Relaxed crystal structures

Na2MnCl6 (R-3), relaxed in r2SCAN+rVV10:
{"group": "R-3", "cell": {"a": 6.599, "c": 16.163}, "sites": [["Na", "6c", 0, 0, 0.2982], ["Mn", "3a", 0, 0, 0], ["Cl", "18f", 0.0548, 0.3057, 0.0815]]}

MnSb2 (Pnnm), relaxed in r2SCAN+rVV10:
{"group": "Pnnm", "cell": {"a": 5.662, "b": 6.734, "c": 3.75}, "sites": [["Mn", "2a", 0, 0, 0], ["Sb", "4g", 0.194, 0.3662, 0]]}

Mn2SbN3 (Cmc21), relaxed in r2SCAN+rVV10:
{"group": "Cmc2_1", "cell": {"a": 10.153, "b": 5.818, "c": 5.465}, "sites": [["Mn", "8b", 0.1705, 0.3476, 0], ["Sb", "4a", 0, 0.1702, 0.4929], ["N", "8b", 0.1625, 0.3209, 0.3786], ["N", "4a", 0, 0.1614, 0.8677]]}

Mn2SiON2 (Cmc21), relaxed in r2SCAN+rVV10:
{"group": "Cmc2_1", "cell": {"a": 9.975, "b": 5.706, "c": 4.814}, "sites": [["Mn", "8b", 0.1726, 0.3651, 0], ["Si", "4a", 0, 0.1623, 0.4985], ["N", "8b", 0.1456, 0.2933, 0.4191], ["O", "4a", 0, 0.1108, 0.8508]]}

BaMn2O3 (Immm), relaxed in r2SCAN+rVV10:
{"group": "Immm", "cell": {"a": 4.355, "b": 10.829, "c": 3.506}, "sites": [["Ba", "2d", 0.5, 0, 0.5], ["Mn", "4g", 0, 0.1874, 0], ["O", "2a", 0, 0, 0], ["O", "4h", 0, 0.2947, 0.5]]}

Mn2PN3 (Cc), relaxed in r2SCAN+rVV10:
{"group": "Cc", "cell": {"a": 5.391, "b": 9.748, "c": 5.073, "beta": 105.18}, "sites": [["Mn", "4a", 0, 0.4046, 0], ["Mn", "4a", -0.0017, 0.7484, 0.0084], ["P", "4a", 0.0126, 0.0773, 0.0136], ["N", "4a", 0.3228, 0.0769, 0.0983], ["N", "4a", 0.8879, 0.2159, 0.094], ["N", "4a", 0.9032, 0.9432, 0.1679]]}

Mn2PN3 (P31), relaxed in r2SCAN+rVV10:
{"group": "P3_1", "cell": {"a": 5.498, "c": 7.385}, "sites": [["Mn", "3a", 0.52, 0.7654, 0.978], ["Mn", "3a", 0.8554, 0.441, 0.9865], ["P", "3a", 0.197, 0.1149, -0.024], ["N", "3a", 0.1619, 0.0781, 0.2069], ["N", "3a", 0.4795, 0.1105, 0.9247], ["N", "3a", 0.191, 0.3931, 0.915]]}

Mn2PN3 (P31), relaxed in r2SCAN+rVV10:
{"group": "P3_1", "cell": {"a": 5.591, "c": 7.512}, "sites": [["Mn", "3a", 0.5392, 0.7815, 0.978], ["Mn", "3a", 0.8686, 0.4532, 0.9907], ["P", "3a", 0.2003, 0.1221, -0.0241], ["N", "3a", 0.1521, 0.0783, 0.2038], ["N", "3a", 0.4801, 0.1183, 0.9313], ["N", "3a", 0.197, 0.3985, 0.9174]]}

Mn2PN3 (Imm2), relaxed in r2SCAN+rVV10:
{"group": "Imm2", "cell": {"a": 2.876, "b": 9.464, "c": 4.689}, "sites": [["Mn", "4d", 0, 0.3335, 0], ["P", "2a", 0, 0, -0.0191], ["N", "4d", 0, 0.143, 0.7949], ["N", "2b", 0, 0.5, 0.6905]]}

Mn2PN3 (P1), relaxed in r2SCAN+rVV10:
{"group": "P1", "cell": {"a": 5.394, "b": 5.536, "c": 7.798, "alpha": 91.62, "beta": 105.11, "gamma": 119.28}, "sites": [["Mn", "1a", 0.316, 0.658, 0.99], ["Mn", "1a", 0.6545, 0.3412, 0.9883], ["Mn", "1a", 0.2241, 0.4857, 0.3198], ["Mn", "1a", 0.5687, 0.1663, 0.3166], ["Mn", "1a", 0.4579, 0.9456, 0.6591], ["Mn", "1a", 0.1074, 0.2639, 0.6681], ["P", "1a", -0.0033, 0.002, -0.0029], ["P", "1a", 0.9166, 0.838, 0.3347], ["P", "1a", 0.7931, 0.6019, 0.6608], ["N", "1a", 0.769, 0.7531, 0.1009], ["N", "1a", 0.3183, 0.0251, 0.0513], ["N", "1a", 0.0222, 0.299, 0.0499], ["N", "1a", 0.6783, 0.5848, 0.4299], ["N", "1a", 0.2287, 0.8433, 0.3886], ["N", "1a", 0.9343, 0.1275, 0.3971], ["N", "1a", 0.831, 0.897, 0.7684], ["N", "1a", 0.1108, 0.6193, 0.7209], ["N", "1a", 0.5328, 0.3378, 0.7124]]}

Mn2PN3 (P1), relaxed in r2SCAN+rVV10:
{"group": "P1", "cell": {"a": 5.472, "b": 5.661, "c": 7.857, "alpha": 92.23, "beta": 104.28, "gamma": 118.82}, "sites": [["Mn", "1a", 0.316, 0.658, 0.99], ["Mn", "1a", 0.6552, 0.3336, 0.9842], ["Mn", "1a", 0.2057, 0.4454, 0.3234], ["Mn", "1a", 0.5453, 0.1335, 0.3232], ["Mn", "1a", 0.44, 0.9058, 0.6533], ["Mn", "1a", 0.1001, 0.23, 0.6694], ["P", "1a", -0.0097, -0.0149, -0.0037], ["P", "1a", 0.9011, 0.8105, 0.3332], ["P", "1a", 0.7846, 0.5762, 0.6597], ["N", "1a", 0.7631, 0.7381, 0.1007], ["N", "1a", 0.3101, 0.0155, 0.0495], ["N", "1a", 0.0133, 0.2765, 0.0443], ["N", "1a", 0.6668, 0.5622, 0.429], ["N", "1a", 0.2029, 0.8067, 0.383], ["N", "1a", 0.9151, 0.0919, 0.3979], ["N", "1a", 0.8208, 0.8673, 0.7698], ["N", "1a", 0.0953, 0.5909, 0.7169], ["N", "1a", 0.5283, 0.3138, 0.7064]]}
